Relaxed structures from a DFT study of a free-standing (001) film of 6 cation layers cut from β (C2/m) Ga2O3; indexed on a 12.2 × 3.0 × 5.8 Å cell, 2×1 cell, with 1 × (O replaced by 2 F) on each face per 37 Å² cell

They can include metastable forms, forms that only their symmetry keeps from distorting, and reference structures, such as a clean host or a free molecule. Many lattices were held, and may come from another functional. Learned potentials proposed many of the starting structures, and made any amorphous part.

A film (4 F, 24 Ga and 34 O atoms), relaxed in r2SCAN+rVV10:
62
Lattice="6.0842 0 0 1.521 6.1232 0 0 0 31.1" pbc="T T F"
O 3.048 1.386 6.995
F 6.105 3.745 7.769
F 3.034 3.94 7.777
Ga 1.71 0.83 8.137
Ga 4.392 0.82 8.113
O 1.519 6.098 8.206
Ga 1.527 4.181 8.925
O 4.586 5.839 8.878
Ga 4.561 4.022 8.987
O 1.531 2.19 9.497
O 4.568 2.173 9.508
O 2.993 4.214 10.307
O 6.149 4.213 10.285
Ga 3.025 2.31 10.938
Ga 6.112 2.295 10.901
O 6.088 0.391 11.2
O 3.048 0.44 11.403
Ga 3.048 5.558 11.603
Ga 6.087 5.55 11.592
O 1.513 2.653 12.106
O 4.58 2.687 12.07
O 3.039 5.056 13.364
O 6.094 5.054 13.356
Ga 1.524 2.2 13.883
Ga 4.567 2.22 13.85
O 3.053 1.219 14.184
O 6.08 1.208 14.157
Ga 1.522 5.428 14.523
Ga 4.568 5.434 14.514
O 1.522 3.531 15.196
O 4.568 3.534 15.185
O 3.043 5.591 15.915
O 6.088 5.595 15.904
Ga 3.042 3.691 16.586
Ga 6.088 3.698 16.578
O 3.037 1.783 16.917
O 6.093 1.794 16.944
Ga 1.523 0.783 17.25
Ga 4.565 0.802 17.218
O 1.516 4.07 17.744
O 4.571 4.068 17.736
O 1.511 0.312 19.029
O 4.577 0.344 18.994
Ga 1.523 3.569 19.506
Ga 4.562 3.563 19.497
O 3.042 2.558 19.696
O 6.085 2.606 19.899
Ga 3.066 0.689 20.163
Ga 6.063 0.701 20.198
O 1.464 4.906 20.814
O 4.619 4.907 20.792
O 1.524 0.823 21.592
O 4.561 0.807 21.602
Ga 3.052 5.096 22.112
O 3.029 3.279 22.221
Ga 6.087 4.94 22.174
O 6.096 3.022 22.893
Ga 1.703 2.175 22.987
Ga 4.386 2.167 22.963
F 4.58 5.179 23.323
F 1.509 5.374 23.33
O 3.047 1.611 24.105
